Relaxed structures from a DFT study of Al in place of Hf at the 180° domain wall on (100) in polar orthorhombic (Pca21) HfO2

They can include metastable forms and reference structures, such as a clean host or a free molecule. Learned potentials proposed many of the starting structures, and made any amorphous part.

The defect with the wall at one place (AlHf63O128, charge -1), relaxed in r2SCAN+rVV10:
192
Lattice="5.0433 5.0175 0 -5.0433 5.0175 0 0.0001 -0.3324 41.897" pbc="T T T"
O -1.276 3.88 0.119
O 3.768 3.88 0.119
O -3.835 6.063 0.509
O 1.208 6.063 0.509
Hf -0.215 2.389 1.14
Hf -0.215 7.406 1.14
Hf -2.692 4.701 1.481
Hf 2.351 4.7 1.481
O -1.023 5.786 2.098
O 4.02 5.786 2.098
O 1.08 3.324 2.497
O 1.08 8.342 2.497
O -1.454 3.355 2.725
O -1.454 8.372 2.725
O -3.473 5.698 3.208
O 1.571 5.699 3.208
Hf -0.195 4.694 3.768
Hf -0.195 9.712 3.768
Hf 2.34 2.333 4.101
Hf 2.34 7.35 4.101
O -0.908 1.343 4.656
O -0.908 6.361 4.656
O 1.077 3.691 5.134
O 1.077 8.709 5.134
O -1.44 3.695 5.334
O 3.603 3.695 5.334
O -3.406 6.347 5.845
O 1.637 6.347 5.845
Hf -0.184 2.317 6.393
Hf -0.184 7.334 6.393
Hf -2.698 4.654 6.725
Hf 2.345 4.654 6.726
O -0.869 5.624 7.246
O 4.175 5.624 7.246
O 1.095 3.268 7.764
O 1.095 8.285 7.764
O -1.433 3.268 7.945
O -1.433 8.285 7.945
O -3.391 5.615 8.471
O 1.652 5.615 8.471
Hf -0.166 4.613 9.012
Hf -0.166 9.631 9.012
Hf 2.361 2.283 9.351
Hf 2.361 7.301 9.351
O -0.858 1.295 9.854
O -0.858 6.312 9.854
O 1.1 3.638 10.387
O 1.1 8.656 10.386
O -1.416 3.634 10.562
O 3.627 3.634 10.561
O -3.368 6.294 11.087
O 1.675 6.293 11.087
Hf -0.159 2.251 11.633
Hf -0.159 7.269 11.633
Hf -2.677 4.591 11.974
Hf 2.366 4.59 11.971
O -0.839 5.557 12.47
O 4.203 5.557 12.469
O 1.116 3.199 13.001
O 1.116 8.216 12.999
O -1.411 3.205 13.178
O -1.411 8.222 13.177
O 1.675 5.548 13.702
O -3.368 5.55 13.703
Hf -0.141 4.545 14.256
Hf -0.143 9.563 14.255
Hf -2.66 7.237 14.596
Hf 2.384 7.228 14.596
O -0.836 1.227 15.086
O -0.84 6.241 15.09
O 1.125 3.574 15.617
O 1.126 8.59 15.61
O -1.389 3.563 15.802
O 3.651 3.567 15.804
O -3.354 6.222 16.312
O 1.689 6.22 16.316
Hf -0.13 2.188 16.881
Hf -0.137 7.206 16.882
Hf -2.653 4.524 17.201
Hf 2.388 4.527 17.231
O -0.835 5.509 17.731
O 4.211 5.513 17.724
O 1.143 3.133 18.223
O 1.147 8.158 18.203
O -1.379 3.155 18.432
O -1.382 8.164 18.432
O -3.36 5.479 18.916
O 1.685 5.487 18.945
Hf -0.128 4.484 19.524
Hf -0.115 9.51 19.517
Hf -2.618 7.111 19.838
Hf 2.414 7.198 19.833
O -0.862 1.14 20.407
O -0.82 6.165 20.386
O 1.126 3.423 20.811
O 1.119 8.481 20.795
O -1.365 8.478 21.048
O -1.427 3.531 21.113
O -3.385 6.05 21.509
O 1.618 6.13 21.477
Al -2.607 4.53 22.14
Hf 2.449 4.504 22.234
Hf -0.04 7.099 22.238
Hf -0.008 2.096 22.251
O -1.229 5.488 22.944
O 3.948 5.552 22.96
O -3.75 3.613 23.314
O 1.179 3.535 23.418
O -1.318 8.151 23.705
O -1.245 3.015 23.778
O 1 6.135 23.971
O 1.001 1.162 24.058
Hf -0.296 4.628 24.62
Hf 4.862 4.651 24.645
Hf 2.262 7.375 24.945
Hf 2.257 2.358 25.008
O -1.511 5.902 25.635
O 3.507 5.859 25.583
O -3.846 3.806 26.009
O 1.176 3.814 26.03
O -1.325 3.49 26.328
O -1.304 8.506 26.329
O 1.226 1.324 26.698
O 1.235 6.354 26.672
Hf -2.409 4.966 27.3
Hf 2.631 4.973 27.276
Hf 0.09 2.665 27.629
Hf 0.09 7.666 27.626
O -1.542 1.52 28.259
O -1.54 6.535 28.273
O -3.668 3.965 28.668
O 1.379 3.971 28.675
O -1.147 3.949 28.932
O 3.899 3.946 28.931
O 0.892 1.582 29.393
O 0.895 6.595 29.389
Hf -2.376 2.552 29.915
Hf 2.668 2.56 29.918
Hf 0.14 -0.089 30.248
Hf 0.142 4.929 30.254
O -1.654 5.911 30.847
O 3.387 5.909 30.844
O -3.64 3.542 31.306
O 1.403 3.542 31.312
O -1.114 3.531 31.526
O -1.113 8.55 31.527
O 0.862 0.864 32.033
O 0.865 5.884 32.032
Hf -2.373 4.88 32.543
Hf 2.671 4.879 32.546
Hf 0.15 2.549 32.877
Hf 0.149 7.567 32.876
O -1.652 1.539 33.441
O -1.652 6.556 33.442
O -3.627 3.887 33.944
O 1.417 3.888 33.945
O -1.111 3.892 34.144
O 3.932 3.892 34.144
O 0.863 6.549 34.65
O 0.863 1.531 34.651
Hf -2.358 2.505 35.17
Hf 2.685 2.504 35.17
Hf -4.873 4.845 35.5
Hf 0.17 4.845 35.5
O -1.645 5.834 36.063
O 3.398 5.834 36.062
O -3.617 3.47 36.562
O 1.426 3.47 36.563
O -1.091 3.47 36.77
O -1.091 8.487 36.77
O 0.897 0.802 37.245
O 0.897 5.82 37.245
Hf -2.353 4.829 37.795
Hf 2.69 4.829 37.795
Hf 0.182 2.467 38.126
Hf 0.182 7.485 38.126
O -1.581 1.46 38.697
O -1.581 6.478 38.697
O -3.602 3.803 39.174
O 1.441 3.803 39.174
O -1.093 3.837 39.406
O 3.95 3.837 39.406
O 1.011 1.373 39.805
O 1.011 6.391 39.805
Hf -2.363 2.459 40.415
Hf 2.68 2.459 40.415
Hf -4.84 4.771 40.755
Hf 0.203 4.771 40.755
O -1.221 1.097 41.394
O -1.221 6.114 41.394
O 1.262 3.28 41.783
O 1.262 8.298 41.783

The defect with the wall at one place (AlHf63O128, charge -1), relaxed in r2SCAN+rVV10:
192
Lattice="5.0433 5.0175 0 -5.0433 5.0175 0 0.0001 -0.3324 41.897" pbc="T T T"
O -1.279 3.884 0.118
O 3.765 3.884 0.118
O -3.842 6.076 0.495
O 1.201 6.076 0.495
Hf -0.203 2.42 1.143
Hf -0.203 7.438 1.143
Hf -2.688 4.742 1.477
Hf 2.355 4.742 1.477
O -1.032 5.838 2.091
O 4.011 5.838 2.091
O 1.07 3.396 2.495
O 1.07 8.414 2.495
O -1.455 3.417 2.729
O -1.455 8.435 2.729
O -3.479 5.781 3.197
O 1.564 5.781 3.197
Hf -0.214 4.791 3.768
Hf 4.829 4.791 3.768
Hf 2.316 2.426 4.101
Hf 2.316 7.444 4.101
O -0.924 1.451 4.651
O -0.924 6.468 4.651
O 1.056 3.808 5.131
O 1.056 8.826 5.131
O -1.471 3.814 5.332
O 3.573 3.814 5.332
O -3.441 6.475 5.841
O 1.602 6.475 5.841
Hf -0.213 2.461 6.393
Hf -0.213 7.479 6.393
Hf -2.73 4.791 6.727
Hf 2.313 4.791 6.728
O -0.912 5.78 7.241
O 4.131 5.781 7.241
O 1.051 3.433 7.765
O 1.051 8.451 7.764
O -1.47 3.433 7.945
O -1.47 8.451 7.945
O -3.429 5.79 8.465
O 1.614 5.79 8.466
Hf -0.218 4.81 9.012
Hf 4.826 4.81 9.012
Hf 2.305 2.471 9.352
Hf 2.305 7.489 9.352
O -0.906 1.499 9.851
O -0.907 6.516 9.851
O 1.046 3.852 10.386
O 1.046 8.869 10.383
O -1.479 3.848 10.559
O 3.564 3.849 10.558
O -3.436 6.519 11.085
O 1.608 6.517 11.083
Hf -0.22 2.494 11.635
Hf -0.219 7.512 11.634
Hf -2.74 4.824 11.976
Hf 2.302 4.823 11.972
O -0.911 5.808 12.465
O 4.127 5.809 12.462
O 1.039 3.46 13.006
O 1.041 8.478 12.997
O -1.481 3.467 13.18
O 3.562 3.465 13.177
O -3.436 5.824 13.697
O 1.605 5.817 13.697
Hf -0.226 4.839 14.257
Hf 4.817 4.841 14.255
Hf 2.294 2.507 14.595
Hf 2.299 7.51 14.598
O -0.908 1.531 15.082
O -0.927 6.54 15.086
O -4 3.881 15.594
O 1.037 3.885 15.625
O -1.482 3.872 15.803
O 3.554 3.882 15.801
O 1.591 1.534 16.315
O 1.592 6.535 16.313
Hf -0.22 2.533 16.889
Hf -0.228 7.546 16.878
Hf 2.285 4.847 17.239
Hf -2.737 4.867 17.197
O -0.947 0.844 17.706
O -0.916 5.846 17.717
O 1.047 8.531 18.165
O 1.028 3.491 18.257
O -1.482 3.522 18.441
O 3.555 3.494 18.436
O -3.45 5.856 18.916
O 1.589 5.861 18.951
Hf -0.24 4.881 19.527
Hf 4.815 4.88 19.483
Hf 2.304 7.574 19.822
Hf 2.308 2.459 19.894
O -0.901 6.592 20.338
O -0.885 1.604 20.351
O 0.95 8.796 20.682
O 1.034 3.876 20.869
O 3.556 3.94 21.063
O -1.573 3.994 21.143
O 1.617 6.548 21.544
O -3.391 6.451 21.592
Hf -0.208 2.606 22.097
Hf -0.123 7.645 22.089
Hf 2.349 4.916 22.428
Al -2.524 5.07 22.553
O -0.937 0.947 22.989
O -0.897 5.952 22.965
O -3.853 3.695 23.335
O 1.122 3.567 23.472
O -1.384 3.617 23.683
O 3.682 3.588 23.692
O -3.315 5.941 24.133
O 1.603 5.985 24.138
Hf -0.072 -0.026 24.637
Hf -0.16 4.985 24.683
Hf -2.66 2.627 24.967
Hf 2.383 2.606 25.012
O -0.887 1.619 25.588
O -0.905 6.625 25.634
O -3.908 3.959 26.033
O 1.131 3.98 26.062
O -1.391 4.006 26.307
O 3.668 4.012 26.309
O 1.54 1.552 26.699
O 1.563 6.587 26.703
Hf -0.116 2.649 27.288
Hf -0.104 7.669 27.294
Hf -2.665 4.981 27.625
Hf 2.376 4.979 27.612
O -1.264 1.325 28.314
O -1.271 6.345 28.315
O -3.75 3.531 28.667
O 1.291 3.523 28.669
O -1.21 3.79 28.914
O 3.836 3.787 28.919
O -3.688 5.981 29.294
O 1.35 5.984 29.29
Hf -2.297 2.329 29.911
Hf -2.297 7.35 29.914
Hf -4.861 4.657 30.243
Hf 0.185 4.655 30.241
O -1.464 5.759 30.902
O 3.576 5.759 30.902
O -3.579 3.312 31.282
O 1.464 3.313 31.285
O -1.055 3.333 31.527
O -1.055 8.353 31.53
O -4.07 5.698 31.995
O 0.974 5.698 31.994
Hf -2.302 4.707 32.536
Hf 2.741 4.707 32.539
Hf 0.208 2.338 32.868
Hf 0.208 7.354 32.867
O -1.586 1.355 33.463
O -1.587 6.372 33.463
O -3.583 3.718 33.918
O 1.461 3.718 33.92
O -1.059 3.726 34.137
O 3.984 3.725 34.139
O 0.926 1.367 34.634
O 0.926 6.384 34.634
Hf -2.32 2.374 35.167
Hf -2.319 7.391 35.167
Hf -4.842 4.705 35.493
Hf 0.202 4.704 35.493
O -1.598 5.715 36.064
O 3.445 5.715 36.064
O -3.586 3.357 36.55
O 1.458 3.357 36.55
O -1.068 3.359 36.767
O -1.068 8.376 36.767
O 0.922 0.704 37.236
O 0.922 5.722 37.236
Hf -2.326 4.742 37.792
Hf 2.717 4.742 37.791
Hf 0.203 2.373 38.122
Hf 0.203 7.391 38.122
O -1.57 1.383 38.702
O -1.57 6.4 38.702
O -3.599 3.745 39.16
O 1.444 3.745 39.16
O -1.081 3.77 39.4
O 3.962 3.77 39.4
O 1.024 1.324 39.801
O 1.024 6.342 39.801
Hf -2.365 2.424 40.416
Hf 2.678 2.424 40.416
Hf -4.852 4.746 40.749
Hf 0.192 4.746 40.749
O -1.21 1.091 41.399
O -1.21 6.109 41.399
O 1.267 3.282 41.775
O 1.267 8.3 41.775
